Relaxed structures: amorphous SiO2/HfO2 with an oxide layer of 75% Ba and 25% Pa

Each slab has the added oxide between SiO2 below and HfO2 above. Learned potentials melted, quenched and relaxed it. DFT then relaxed only its middle, for up to 12 steps.

A slab (Ba6Hf24O107Pa2Si24), relaxed in r2SCAN:
163
Lattice="10.5 0 0 0 10.5 0 0 0 30" pbc="T T F"
O 4.413 2.258 5.342
O 3.94 5.146 5.393
O 2.058 3.404 5.531
O 4.41 7.723 5.647
O 5.436 10.142 5.734
O 2.868 0.084 5.803
O 1.858 6.798 5.802
Si 3.628 3.621 5.876
O 9.622 7.086 5.851
O 0.536 1.276 6.04
O 7.02 7.79 6.008
Si 4.308 0.776 6.091
Si 3.434 6.524 6.128
O 0.703 9.109 6.221
Si 5.616 8.594 6.298
O 10.113 3.799 6.372
Si 0.883 2.815 6.46
O 7.891 5.193 6.481
Si 0.564 7.515 6.479
Si 1.424 10.497 6.54
Si 8.194 6.815 6.602
Si 8.693 3.921 7.145
O 8.135 2.381 7.193
O 3.928 3.719 7.465
O 4.317 1.161 7.683
O 3.536 6.479 7.738
O 5.439 8.671 7.914
O 1.507 2.741 7.977
O 0.491 7.145 8.075
O 1.609 0.13 8.162
O 6.822 0.281 8.211
O 8.406 7.182 8.182
Si 4.563 2.6 8.42
Si 7.302 1.797 8.477
O 6.127 2.892 8.518
O 8.848 4.271 8.706
Si 1.221 1.483 8.964
Si 9.74 7.282 9.121
Si 6.03 9.64 9.065
Si 3.276 6.426 9.298
O 10.232 1.566 9.584
O 2.699 5.026 9.941
O 7.793 1.758 10
O 4.284 2.683 9.968
O 4.819 10.186 10.029
O 2.388 7.584 10.108
O 9.999 8.562 10.081
O 7.022 8.876 10.092
Si 8.672 4.819 10.186
O 9.676 6.081 10.214
O 4.604 6.832 10.228
O 2.067 1.581 10.372
O 7.193 5.25 10.64
Si 9.179 2.004 10.786
Si 3.366 2.161 11.117
O 9.247 3.625 11.106
Si 3.524 7.473 11.311
Si 2.438 4.901 11.561
Si 7.135 8.718 11.719
Si 10.204 8.731 11.737
Si 4.698 10.127 11.651
O 3.975 1.016 12.108
O 3.095 3.447 12.07
O 0.975 4.738 12.075
O 3.787 8.839 12.118
O 9.188 1.376 12.225
Si 6.783 5.683 12.187
O 6.474 7.306 12.187
O 8.625 8.924 12.233
O 0.741 9.812 12.243
O 3.118 6.234 12.32
O 6.148 9.912 12.315
O 0.175 7.375 12.517
O 5.748 4.702 12.866
O 8.163 5.514 13.038
Ba 0.979 1.609 13.251
Hf 10.084 5.603 13.261
Ba 7.77 2.814 14.047
O 10.174 3.763 14.216
Ba 1.746 8.26 14.577
Ba 4.165 4.033 14.72
O 10.388 6.201 15.112
O 1.126 0.164 15.386
O 1.911 2.854 15.684
O 7.343 0.754 15.761
O 4.263 1.501 15.8
O 2.27 5.62 15.963
Pa 0.383 4.286 16.213
O 6.391 3.247 16.413
Hf 2.427 1.041 16.588
O 9.44 3.044 16.709
O 4.878 5.402 16.748
O 3.082 9.517 16.812
Ba 9.558 0.329 16.896
Pa 5.923 1.224 17.087
Hf 3.174 5.733 17.716
Hf 6.149 4.463 18.002
O 5.785 9.682 17.983
O 1.125 1.553 18.083
O 7.6 5.787 18.223
O 1.416 4.866 18.443
O 3.816 0.968 18.541
Hf 3.519 9.408 18.688
O 3.179 7.368 18.8
O 7.865 0.745 18.866
O 5.614 2.645 18.904
O 4.523 5.084 19.182
O 1.591 9.754 19.232
Hf 6.787 9.525 19.667
O 8.102 8.04 19.796
Hf 1.228 1.169 20.037
O 7.759 3.81 19.956
Hf 8.044 5.908 20.103
O 5.024 8.576 20.14
O 10.319 2.845 20.196
Hf 4.36 1.886 20.339
O 2.58 2.905 20.326
Hf 1.153 4.385 20.345
Hf 8.399 2.014 20.377
Hf 4.429 6.664 20.46
Ba 0.151 8.273 20.501
O 9.978 5.634 20.809
O 3.016 0.443 20.94
O 9.907 0.427 20.864
O 6.263 0.645 20.893
O 2.661 5.753 20.98
O 6.254 5.919 20.959
O 1.082 1.804 22.56
O 4.583 1.802 22.558
O 8.084 1.802 22.558
O 1.082 7.055 22.568
O 4.582 7.053 22.562
O 8.087 7.052 22.565
O 1.085 4.529 22.76
O 4.583 4.528 22.759
O 8.086 4.527 22.758
O 1.085 9.777 22.757
O 4.585 9.777 22.755
O 8.088 9.775 22.758
Hf 2.835 0.392 23.043
Hf 6.337 0.39 23.042
Hf 9.836 0.392 23.044
Hf 6.335 5.641 23.049
Hf 2.834 5.643 23.051
Hf 9.835 5.643 23.052
Hf 1.084 3.055 24.146
Hf 4.584 3.053 24.144
Hf 8.085 3.053 24.144
Hf 4.585 8.306 24.146
Hf 8.087 8.305 24.148
Hf 1.085 8.308 24.15
O 2.837 1.761 24.514
O 6.335 1.761 24.512
O 9.832 1.76 24.517
O 2.84 7.012 24.522
O 6.332 7.013 24.517
O 9.833 7.01 24.526
O 2.833 4.201 24.574
O 6.335 4.201 24.572
O 9.835 4.2 24.574
O 2.834 9.454 24.57
O 6.336 9.454 24.569
O 9.837 9.452 24.573

A slab (Ba6Hf24O107Pa2Si24), relaxed in r2SCAN:
163
Lattice="10.5 0 0 0 10.5 0 0 0 30" pbc="T T F"
O 0.461 9.756 5.288
O 0.655 1.933 5.394
O 9.621 7.134 5.483
O 3.019 0.403 5.721
O 9.746 4.379 5.787
Si 1.363 0.512 5.897
Si 9.87 8.713 5.982
O 8.379 9.39 5.972
Si 10.28 2.947 6.378
Si 9.252 5.818 6.431
O 5.738 10.232 6.401
O 7.651 5.815 6.837
O 3.642 8.702 6.839
Si 4.124 10.233 6.778
O 8.962 2.128 6.916
O 4.944 6.432 6.915
Si 7.14 9.61 7.029
O 2.16 6.698 7.378
O 0.056 8.493 7.435
O 1.25 0.537 7.514
Si 3.674 7.267 7.55
Si 6.43 6.566 7.629
O 0.745 3.134 7.694
O 6.796 8.162 7.692
O 10.139 5.967 7.787
Si 0.728 7.141 8.03
O 7.773 0.113 8.142
O 4.055 0.388 8.272
Si 8.644 1.46 8.368
Si 0.999 1.764 8.551
O 3.961 7.389 9.145
O 10.043 1.412 9.232
O 6.143 5.999 9.151
O 7.571 2.284 9.289
O 2.264 1.872 9.565
O 0.901 7.31 9.576
Si 3.686 1.027 9.721
O 4.953 1.995 10.082
Si 5.234 7.009 10.066
Si 6.539 1.863 10.464
O 8.751 9.134 10.483
O 6.139 8.259 10.563
O 3.468 0.012 10.989
O 6.682 0.3 10.983
Si 7.269 9.273 11.136
O 1.008 9.763 11.113
O 4.501 6.262 11.289
Si 9.934 9.664 11.539
O 6.868 2.865 11.689
Ba 1.52 6.493 11.651
Si 2.308 10.029 12.078
O 9.351 0.465 12.209
O 9.977 8.389 12.62
Si 4.742 5.83 12.834
O 2.759 8.59 12.809
O 7.395 8.906 12.76
O 8.654 4.555 12.894
O 6.154 5.124 12.907
Ba 0.035 2.433 12.994
Si 7.165 3.869 12.963
O 3.457 4.869 13.143
O 2.004 0.544 13.268
Si 8.71 8.394 13.639
Ba 6.044 0.798 13.736
O 0.341 5.733 13.673
O 4.773 7.183 13.717
O 3.988 2.393 14.074
Si 9.357 5.484 14.116
O 8.486 6.904 14.241
Si 3.61 8.229 14.218
O 7.042 3.019 14.268
Si 3.264 3.795 14.413
O 4.202 9.615 14.744
O 1.751 3.33 14.78
O 9.037 9.346 14.903
O 10.122 1.369 15.294
O 2.869 7.43 15.42
Pa 2.799 0.996 15.533
O 9.26 4.701 15.539
O 3.977 4.519 15.66
Si 8.991 0.318 15.808
O 7.427 0.65 15.785
O 4.478 1.173 16.5
Ba 0.418 8.017 16.548
Ba 6.509 3.475 16.699
Ba 6.181 8.811 16.823
Pa 0.158 3.498 16.853
Hf 3.443 6.007 16.899
O 1.901 10.203 16.938
O 1.462 5.48 17.141
O 1.801 2.239 17.209
O 5.367 6.215 17.239
O 9.328 10.23 17.3
O 8.956 2.553 17.477
O 3.113 7.293 18.662
Hf 2.061 0.676 18.797
Hf 8.628 0.932 18.841
O 3.56 4.851 18.832
O 3.81 9.905 18.833
O 6.924 10.146 18.846
O 6.79 2.075 18.949
O 0.1 4.273 18.933
O 0.155 7.29 18.927
O 6.787 7.559 18.971
O 3.63 1.97 19.099
O 0.15 1.436 19.16
O 7.139 4.771 19.159
Hf 1.577 5.865 19.305
Hf 5.553 5.974 19.299
Hf 5.252 0.685 19.472
O 1.624 9.671 20.133
O 8.996 9.864 20.218
Hf 3.484 8.53 20.356
Hf 0.236 2.995 20.506
Hf 3.526 3.448 20.499
Hf 6.899 3.355 20.506
Hf 10.456 8.461 20.518
Hf 7.174 8.729 20.465
O 8.755 2.324 20.794
O 1.767 4.467 20.776
O 5.225 4.517 20.792
O 5.31 9.739 20.845
O 5.071 7.199 20.892
O 1.891 1.938 20.962
O 5.294 2.021 21.025
O 1.793 7.214 20.966
O 8.74 7.407 21.043
O 0.024 3.192 22.626
O 3.521 3.193 22.623
O 7.023 3.194 22.623
O 0.027 8.445 22.619
O 3.525 8.443 22.621
O 7.027 8.445 22.62
O 0.023 0.665 22.819
O 3.523 0.666 22.816
O 7.026 0.668 22.817
O 0.021 5.917 22.82
O 3.525 5.917 22.819
O 7.022 5.916 22.818
Hf 1.773 1.78 23.107
Hf 5.274 1.781 23.105
Hf 8.775 1.782 23.108
Hf 1.773 7.03 23.103
Hf 5.274 7.032 23.104
Hf 8.771 7.03 23.106
Hf 0.022 4.444 24.209
Hf 3.523 4.444 24.208
Hf 7.021 4.444 24.208
Hf 0.024 9.692 24.207
Hf 3.523 9.694 24.205
Hf 7.024 9.695 24.205
O 1.774 0.34 24.633
O 5.273 0.34 24.63
O 8.773 0.341 24.635
O 1.773 3.148 24.58
O 5.273 3.148 24.578
O 8.775 3.15 24.58
O 1.773 5.59 24.631
O 5.273 5.59 24.632
O 8.77 5.59 24.634
O 1.773 8.399 24.574
O 5.276 8.4 24.576
O 8.774 8.399 24.576

A slab (Ba6Hf24O107Pa2Si24), relaxed in r2SCAN:
163
Lattice="10.5 0 0 0 10.5 0 0 0 30" pbc="T T F"
O 3.448 8.718 5.233
O 0.634 7.739 5.388
O 6.03 9.548 5.362
O 8.596 8.468 5.721
O 4.009 0.845 5.829
Si 4.506 9.771 5.944
O 7.993 0.663 5.994
Si 2.166 7.961 5.959
O 9.42 3.087 6.113
Si 7.485 9.611 6.135
O 9.349 5.873 6.204
O 2.666 6.396 6.185
O 3.148 3.468 6.296
Si 9.773 7.464 6.277
O 10.472 0.589 6.379
Si 9.185 1.55 6.672
Si 3.411 1.947 6.892
Si 9.834 4.478 6.918
Si 2.521 4.906 6.893
O 0.948 4.583 7.067
O 1.863 9.152 7.073
Si 1.078 0.036 7.434
O 2.069 1.305 7.55
O 4.611 9.432 7.542
O 7.209 9.273 7.698
O 10.144 7.732 7.854
O 4.399 2.02 8.189
O 8.902 1.745 8.272
O 3.348 5.159 8.25
O 9.188 4.302 8.406
Si 5.838 8.989 8.496
O 0.243 10.16 8.774
O 5.655 7.423 8.885
Si 10.22 8.628 9.234
Si 9.071 2.992 9.313
Si 4.082 1.848 9.773
Si 3.309 4.815 9.806
O 5.776 9.762 9.883
O 3.188 0.609 10.124
O 8.879 8.992 10.081
O 3.334 3.261 10.207
O 0.641 7.741 10.24
O 10.423 2.993 10.276
Si 5.743 6.701 10.333
O 1.989 5.483 10.376
O 4.656 5.5 10.436
O 5.487 1.755 10.622
O 8.155 3.449 10.593
O 7.211 6.263 10.933
Si 5.872 0.266 11.136
Si 0.885 6.389 11.153
O 10.013 5.473 11.253
Ba 1.273 1.157 11.409
Si 9.535 3.911 11.452
O 7.428 0.22 11.578
Si 8.615 9.595 11.595
O 5.471 7.62 11.699
Si 6.977 7.141 12.348
O 9.885 10.215 12.302
O 4.951 10.331 12.406
O 8.025 8.353 12.499
O 1.484 6.629 12.598
O 9.676 3.46 12.945
Ba 3.921 5.938 13.187
O 2.53 3.795 13.438
O 2.812 9.04 13.516
O 2.969 1.149 13.57
Si 3.894 10.276 13.616
O 6.756 6.442 13.756
Si 2.654 2.547 14.412
Ba 0.38 5.254 14.429
O 0.392 8.112 14.736
Ba 10.111 0.156 14.837
Si 1.944 8.415 14.825
O 4.698 10.175 15.014
O 1.214 2.348 15.231
O 2.825 7.111 15.318
O 3.697 2.705 15.634
Ba 6.216 3.002 15.943
O 2.122 9.61 15.945
O 8.06 0.983 16.223
Ba 6.96 7.603 16.173
O 5.324 5.628 16.333
Hf 3.814 10.173 16.837
O 2.438 4.872 16.93
Hf 3.706 6.377 16.995
O 5.303 1.048 17.334
Pa 1.845 2.937 17.321
O 4.641 8.355 17.311
O 10.458 4.245 17.569
O 2.67 1.144 17.72
O 9.111 9.184 17.904
Hf 8.337 0.535 18.035
O 10.152 1.471 18.328
O 7.021 2.523 18.946
O 3.436 6.788 19.009
O 6.392 6.988 19.047
O 3.792 3.204 19.1
O 1.259 9.811 19.229
O 3.956 10.033 19.216
O 6.684 10.148 19.161
Pa 4.997 1.494 19.316
O 0.58 6.655 19.312
O 1.167 3.007 19.526
Hf 10.33 4.707 19.453
Hf 4.831 8.204 19.463
Hf 10.308 8.536 19.454
Si 10.371 1.617 19.969
O 8.458 5.144 19.953
O 9.215 0.33 20.248
O 9.439 2.896 20.485
Hf 7.295 6.59 20.727
O 8.658 8.179 20.652
Hf 7.495 3.271 20.758
Hf 2.273 6.617 20.787
Hf 2.404 10.066 20.803
Hf 2.647 3.33 20.901
Hf 7.567 9.921 20.923
O 3.54 1.412 21.012
O 3.477 8.304 21.042
O 3.476 5.065 21.107
O 0.904 1.212 21.212
O 6.478 1.404 21.262
O 6.33 4.836 21.311
O 0.951 4.896 21.254
O 0.925 8.41 21.318
O 6.131 8.386 21.264
O 2.137 6.62 22.945
O 7.386 6.624 22.948
O 2.136 10.123 22.95
O 2.134 3.132 22.95
O 7.384 3.122 22.951
O 7.387 10.118 22.951
O 4.859 3.121 23.144
O 10.107 3.126 23.142
O 4.861 6.621 23.141
O 10.11 6.624 23.138
O 4.861 10.12 23.142
O 10.112 10.127 23.144
Hf 0.725 1.377 23.434
Hf 5.976 1.371 23.435
Hf 0.728 4.875 23.432
Hf 5.976 4.873 23.434
Hf 0.728 8.373 23.429
Hf 5.979 8.371 23.434
Hf 3.391 3.123 24.533
Hf 8.641 3.123 24.534
Hf 3.392 6.621 24.53
Hf 8.644 6.622 24.532
Hf 3.392 10.12 24.532
Hf 8.642 10.121 24.533
O 2.098 1.379 24.904
O 7.348 1.372 24.904
O 2.099 4.879 24.907
O 7.351 4.876 24.904
O 2.1 8.372 24.901
O 7.351 8.373 24.908
O 4.538 1.37 24.957
O 9.789 1.375 24.959
O 4.541 4.872 24.958
O 9.792 4.874 24.957
O 4.541 8.371 24.958
O 9.792 8.372 24.954

A slab (Ba6Hf24O107Pa2Si24), relaxed in r2SCAN:
163
Lattice="10.5 0 0 0 10.5 0 0 0 30" pbc="T T F"
O 6.463 9.793 5.445
O 0.962 0.732 5.498
O 8.982 10.395 5.506
O 3.79 0.089 5.726
O 9.45 2.54 5.746
O 8.366 7.775 5.683
O 7.145 3.904 5.826
Si 7.912 9.303 6.024
Si 9.97 1.032 6.106
O 9.337 5.275 6.056
O 4.889 5.607 6.129
O 4.597 8.189 6.173
Si 5.062 9.721 6.283
Si 2.286 0.317 6.362
O 4.737 3.018 6.369
Si 8.681 3.822 6.394
Si 5.747 4.28 6.56
Si 9.066 6.73 6.737
Si 4.341 6.861 7.034
O 0.046 7.358 7.068
O 1.889 9.407 7.074
O 2.49 1.681 7.236
O 2.732 6.909 7.379
Si 3.699 2.698 7.558
Si 1.471 7.931 7.631
O 9.979 0.842 7.722
O 7.829 9.237 7.657
O 5.452 10.163 7.822
O 8.748 3.639 8.013
O 8.011 6.479 7.997
O 3.157 4.156 8.099
O 6.177 4.528 8.111
O 5.326 6.929 8.343
O 0.675 4.201 8.737
Si 6.609 5.971 8.718
Si 6.807 9.943 8.712
O 4.516 2.015 8.777
O 7.682 0.746 9.173
Si 9.314 0.821 9.188
O 1.183 8.182 9.249
Si 9.748 3.678 9.274
Si 2.202 4.126 9.409
O 9.725 2.202 9.943
O 9.329 7.401 9.889
O 9.905 10.038 9.931
O 6.155 9.264 10.037
O 2.447 2.662 10.146
Si 3.835 1.691 10.231
Si 10.436 8.547 10.227
O 3.712 0.044 10.348
O 2.621 5.414 10.278
O 7.055 6.018 10.278
O 9.231 4.704 10.42
O 3.851 7.882 10.475
Si 8.654 6.194 10.687
Si 4.667 9.258 10.84
Si 3.422 6.493 11.252
O 4.667 2.148 11.502
O 10.489 8.511 11.851
Ba 6.403 3.833 11.967
O 4.701 5.864 11.98
O 8.778 6.493 12.264
O 2.266 6.919 12.314
O 4.985 9.324 12.411
Si 9.589 7.771 13.014
Ba 4.348 0.983 13.755
Ba 5.813 7.263 13.777
O 8.463 8.509 13.838
Si 1.855 6.699 13.857
O 8.014 3.714 13.988
O 0.237 7.127 13.999
O 5.302 3.47 14.336
O 1.929 5.198 14.383
O 2.776 7.729 14.755
Ba 10.079 4.742 15.316
Pa 6.875 3.719 15.659
O 7.427 5.814 15.728
O 3.144 1.439 15.934
O 8.08 1.801 16.13
Ba 3.092 3.98 16.381
Ba 8.25 8.324 16.412
Pa 2.825 7.824 16.939
O 4.592 9.812 16.946
O 10.476 2.64 16.997
O 1.09 6.533 17.007
O 4.427 6.522 16.977
Si 3.351 0.407 17.109
Si 9.303 1.49 17.105
O 5.427 3.026 17.062
O 2.059 9.884 17.239
O 9.751 10.418 17.217
O 3.724 1.047 18.608
O 6.599 8.176 18.62
O 8.909 1.766 18.704
O 6.661 4.721 18.745
O 9.428 8.021 18.715
O 1.467 4.558 18.763
O 9.416 4.769 18.77
O 6.343 1.114 18.947
O 4.132 4.646 18.882
O 1.441 8.11 18.877
O 4.024 8.121 18.909
O 1.06 1.184 19.046
Hf 0.302 6.324 19.029
Hf 5.405 6.369 19.027
Hf 0.285 9.81 18.959
Hf 5.502 3.016 19.079
Hf 5.409 9.835 19.106
Hf 0.164 3.013 19.158
Hf 8.08 4.727 20.31
Hf 8.084 8.135 20.272
Hf 2.645 1.166 20.406
Hf 7.904 1.184 20.365
Hf 2.807 4.605 20.386
O 6.928 6.468 20.493
Hf 2.761 8.131 20.473
O 6.93 9.825 20.547
O 6.936 2.988 20.577
O 1.682 6.344 20.573
O 1.676 9.86 20.616
O 9.457 10.004 20.557
O 4.184 2.808 20.728
O 1.648 2.941 20.684
O 9.459 2.982 20.825
O 4.248 6.402 20.785
O 9.484 6.436 20.78
O 4.219 9.943 20.767
O 8.344 8.171 22.449
O 3.089 1.171 22.465
O 8.342 1.177 22.451
O 3.089 4.661 22.472
O 8.342 4.673 22.451
O 3.092 8.159 22.465
O 5.612 1.173 22.649
O 5.615 8.169 22.645
O 0.366 1.173 22.661
O 0.367 4.671 22.664
O 5.614 4.671 22.655
O 0.37 8.174 22.656
Hf 9.751 2.923 22.943
Hf 9.752 6.423 22.939
Hf 4.499 9.919 22.942
Hf 9.754 9.923 22.94
Hf 4.494 2.921 22.951
Hf 4.497 6.419 22.95
Hf 7.083 1.174 24.034
Hf 7.086 4.674 24.036
Hf 1.834 8.168 24.05
Hf 7.085 8.173 24.031
Hf 1.834 1.169 24.052
Hf 1.832 4.668 24.056
O 3.125 2.914 24.429
O 8.373 2.927 24.408
O 3.124 6.418 24.424
O 8.374 6.427 24.403
O 3.126 9.915 24.413
O 8.373 9.924 24.401
O 0.682 2.921 24.48
O 5.934 2.923 24.471
O 0.682 6.423 24.476
O 5.934 6.426 24.471
O 0.683 9.921 24.478
O 5.934 9.923 24.464

A slab (Ba6Hf24O107Pa2Si24), relaxed in r2SCAN:
163
Lattice="10.5 0 0 0 10.5 0 0 0 30" pbc="T T F"
O 3.967 4.629 5.304
O 3.258 1.998 5.54
O 1.226 3.705 5.596
O 4.621 7.228 5.637
Si 2.859 3.557 5.899
O 6.643 5.344 5.967
Si 5.016 5.669 6.051
O 9.304 4.615 6.347
O 6.356 9.007 6.302
O 9.648 1.973 6.368
O 8.404 7.239 6.405
O 3.869 9.921 6.356
O 8.76 9.915 6.529
Si 10.417 3.417 6.578
Si 4.815 8.59 6.571
Si 8.084 5.656 6.732
Si 3.644 0.997 6.786
Si 7.81 8.662 6.934
Si 8.967 0.831 7.316
O 5.014 1.647 7.375
O 2.965 3.715 7.511
O 4.716 5.544 7.629
O 2.458 1.23 7.928
O 7.546 1.38 7.875
O 0.539 3.223 8.097
O 4.599 8.04 8.101
O 2.336 6.853 8.285
O 8.011 5.58 8.361
Si 6.07 1.26 8.522
Si 2.073 2.758 8.463
Si 3.93 6.607 8.527
O 9.85 0.458 8.611
O 7.625 8.585 8.567
O 5.637 10.237 8.89
O 10.43 6.488 9.085
O 0.984 8.976 9.176
Si 1.233 7.392 9.337
Si 6.515 9.122 9.638
Si 8.964 6.073 9.659
Si 0.225 10.252 9.813
O 5.84 2.03 9.944
O 2.327 3.026 9.998
O 4.017 6.07 10.069
O 5.769 8.091 10.531
O 7.653 9.964 10.49
O 1.311 0.722 10.579
O 8.556 7.347 10.642
O 8.968 4.872 10.751
O 1.782 7.196 10.859
O 10.013 9.573 11.131
Si 2.196 1.948 11.18
Si 8.566 8.872 11.254
Si 5.343 1.544 11.42
Si 3.038 6.279 11.384
O 3.71 1.457 11.505
O 2.557 4.821 11.854
O 5.649 0.037 11.956
Ba 6.222 6.429 12.223
Si 9.107 4.492 12.369
O 6.034 2.561 12.48
O 8.683 2.913 12.45
O 1.615 2.547 12.554
O 3.752 7.008 12.592
O 7.749 8.711 12.666
Ba 3.099 9.397 12.847
O 0.145 4.692 12.864
Si 1.659 4.142 13.025
Si 6.713 9.933 13.091
Si 7.464 2.267 13.314
O 8.195 5.359 13.335
O 7.721 0.655 13.363
O 5.696 9.393 14.201
O 2.26 4.396 14.471
O 7.329 2.702 14.812
O 10.008 8.884 14.968
O 2.063 9.946 14.99
Ba 6.05 4.659 15.706
Ba 9.387 6.464 15.674
O 6.929 7.097 15.681
Si 0.861 9.138 15.754
O 4.21 6.891 16.045
O 1.373 7.579 16.174
Pa 2.513 5.74 16.395
Pa 5.726 8.512 16.353
Ba 2.78 1.429 16.602
Ba 8.765 1.502 16.613
O 3.889 4.182 16.999
O 0.819 4.666 16.977
O 7.45 9.652 17.03
O 7.915 4.105 17.124
O 0.612 10.049 17.142
O 4.505 9.972 17.23
O 2.532 5.704 18.692
O 5.892 8.166 18.736
O 5.815 2.946 18.836
O 9.688 2.971 18.821
O 5.972 5.478 18.781
O 2.54 0.387 18.882
O 2.412 3.085 18.921
O 9.437 5.541 18.88
O 9.563 8.271 18.877
Hf 7.721 4.326 19.009
Hf 0.698 4.42 19.038
O 2.495 8.412 18.997
Hf 7.76 9.365 18.985
Hf 4.226 4.337 19.082
Hf 0.777 9.588 19.147
O 9.052 0.364 19.212
Hf 4.239 9.676 19.293
O 6.26 0.132 19.542
Hf 2.439 1.749 20.433
Hf 9.614 1.837 20.446
Hf 5.971 6.868 20.386
Hf 9.481 6.915 20.411
Hf 2.489 6.979 20.419
Hf 5.829 1.821 20.465
O 0.727 0.57 20.569
O 0.783 5.821 20.56
O 4.204 5.804 20.586
O 7.697 5.786 20.641
O 4.149 0.623 20.731
O 7.727 2.823 20.758
O 7.695 8.335 20.825
O 0.725 3.125 20.895
O 4.185 3.136 20.865
O 0.717 8.334 20.887
O 4.286 8.332 20.883
O 9.467 1.936 22.549
O 9.47 7.185 22.549
O 2.472 1.936 22.553
O 5.969 1.938 22.552
O 2.472 7.186 22.552
O 5.965 7.187 22.553
O 2.473 4.463 22.744
O 5.966 4.464 22.746
O 9.472 4.461 22.744
O 2.473 9.713 22.745
O 5.968 9.714 22.743
O 9.47 9.713 22.744
Hf 0.722 3.347 23.032
Hf 4.22 3.346 23.036
Hf 7.719 3.347 23.033
Hf 0.72 8.598 23.03
Hf 4.22 8.596 23.034
Hf 7.719 8.598 23.033
Hf 2.473 0.682 24.136
Hf 5.971 0.683 24.136
Hf 9.471 0.685 24.133
Hf 2.472 5.933 24.135
Hf 5.969 5.932 24.137
Hf 9.471 5.933 24.132
O 0.716 1.978 24.506
O 4.224 1.977 24.512
O 7.722 1.977 24.508
O 0.717 7.227 24.502
O 4.22 7.226 24.51
O 7.722 7.224 24.503
O 0.723 4.785 24.559
O 4.218 4.782 24.567
O 7.72 4.783 24.559
O 0.723 10.037 24.557
O 4.221 10.034 24.563
O 7.719 10.035 24.559

A slab (Ba6Hf24O107Pa2Si24), relaxed in r2SCAN:
163
Lattice="10.5 0 0 0 10.5 0 0 0 30" pbc="T T F"
O 2.502 4.258 5.146
O 5.231 5.897 5.368
O 10.445 3.09 5.564
Si 3.899 4.96 5.795
O 7.493 2.953 5.989
O 7.966 6.501 6.024
O 4.702 3.563 6.123
Si 1.437 3.488 6.159
Si 9.06 3.06 6.504
Si 6.396 6.218 6.512
O 0.376 6.528 6.537
O 2.119 2.193 6.823
O 3.147 6.063 6.768
Si 6.14 3.351 6.872
Si 9.309 6.097 6.907
O 9.16 4.525 7.149
O 6.425 4.864 7.449
O 5.918 7.503 7.367
O 9.197 1.808 7.538
O 1.319 4.409 7.518
Si 1.668 5.991 7.458
O 5.834 2.175 7.941
O 5.696 10.062 8.106
O 3.481 0.656 8.187
Si 2.323 1.757 8.375
O 9.209 6.753 8.355
Si 6.169 8.598 8.527
Si 5.029 0.92 8.606
O 7.749 8.847 8.718
O 0.892 1.212 8.897
O 1.892 6.64 8.938
Si 9.854 1.72 9.02
Si 8.985 7.997 9.361
O 2.959 2.759 9.509
O 10.354 8.892 9.532
O 10.1 3.292 9.581
O 5.435 8.108 9.872
O 8.973 0.919 10.062
O 5.06 1.278 10.205
Si 2.047 6.372 10.499
Si 3.966 2.411 10.742
O 3.613 6.292 10.803
O 1.235 5.044 10.934
O 8.678 7.493 10.893
Si 0.66 9.121 10.918
Si 0.177 3.779 10.999
Si 4.986 7.139 11.112
O 4.657 3.752 11.194
O 1.536 7.758 11.223
O 1.619 10.402 11.165
O 6.104 5.958 11.299
O 0.895 2.514 11.721
Ba 7.199 0.537 11.802
O 3.286 1.699 12.021
O 9.513 4.261 11.996
Si 5.71 4.595 12.106
Si 1.72 1.222 12.189
O 6.98 3.585 12.157
O 10.168 9.159 12.218
O 4.784 8 12.417
Si 9.032 7.964 12.432
Si 8.387 3.64 12.989
O 7.869 8.716 13.202
O 9.757 6.797 13.318
O 8.646 2.137 13.424
O 5.138 4.965 13.542
Ba 2.76 8.861 13.604
O 1.469 0.75 13.679
O 8.219 4.829 14.141
O 5.18 10.011 14.307
Si 9.424 5.844 14.614
Ba 6.116 7.298 14.552
Ba 9.63 0.23 14.663
Ba 3.329 4.093 14.96
O 0.139 4.885 15.127
O 3.348 6.788 15.548
Si 4.733 0.065 15.707
O 8.908 6.826 15.821
O 4.583 1.692 15.939
O 0.882 8.365 15.953
O 3.342 9.812 16.177
O 7.686 1.677 16.492
O 10.424 2.101 16.899
Hf 0.165 4.147 17.025
O 5.809 10.222 16.95
O 5.679 4.247 17.107
Pa 2.559 7.8 17.094
O 9.257 9.755 17.217
Hf 9.911 7.86 17.285
Hf 5.996 2.291 17.356
O 2.209 3.875 17.416
O 5.487 7.578 17.377
O 0.901 6.123 17.613
Ba 2.273 1.107 17.792
Hf 8.99 1.106 17.9
O 9.029 4.619 18.036
Si 5.681 9.045 18.078
Hf 5.28 5.692 18.382
O 3.413 6.533 18.622
O 1.111 8.598 18.662
O 4.578 1.995 18.787
O 4.267 9.356 18.896
O 7.416 1.938 19.018
O 6.994 9.11 18.999
Hf 2.24 4.95 19.21
O 9.35 7.27 19.167
O 0.555 3.677 19.294
O 10.197 1.05 19.626
O 4.158 4.443 19.583
O 6.676 6.098 19.645
Hf 9.584 5.118 19.883
O 0.926 6.082 20.359
O 2.624 1.127 20.534
Hf 4.093 2.658 20.638
Pa 7.586 7.733 20.636
Hf 0.541 8.037 20.575
Hf 0.617 2.294 20.804
Hf 4.018 9.923 20.794
Hf 7.119 2.02 20.965
O 5.441 0.97 21.062
O 9.257 3.375 21.179
O 2.275 3.644 21.17
O 5.936 3.505 21.25
O 8.825 6.197 21.349
O 5.66 8.84 21.34
O 2.258 8.954 21.259
O 9.332 8.968 21.273
O 0.502 2.387 22.943
O 4 2.387 22.943
O 7.502 2.389 22.942
O 0.503 7.637 22.945
O 4.001 7.637 22.946
O 7.505 7.638 22.945
O 0.508 4.915 23.14
O 4.007 4.914 23.139
O 7.507 4.916 23.137
O 0.506 10.163 23.139
O 4.006 10.163 23.139
O 7.506 10.164 23.136
Hf 2.256 3.799 23.429
Hf 5.757 3.8 23.427
Hf 9.257 3.801 23.427
Hf 2.255 9.049 23.43
Hf 5.756 9.051 23.428
Hf 9.256 9.05 23.429
Hf 0.506 1.136 24.527
Hf 4.007 1.136 24.527
Hf 7.507 1.137 24.525
Hf 0.508 6.385 24.529
Hf 4.008 6.384 24.529
Hf 7.508 6.385 24.528
O 2.253 2.429 24.902
O 5.754 2.43 24.898
O 9.254 2.43 24.898
O 2.253 7.679 24.904
O 5.754 7.68 24.901
O 9.256 7.68 24.902
O 2.259 5.237 24.954
O 5.759 5.239 24.953
O 9.257 5.239 24.953
O 2.257 10.488 24.953
O 5.758 10.489 24.952
O 9.256 10.489 24.953
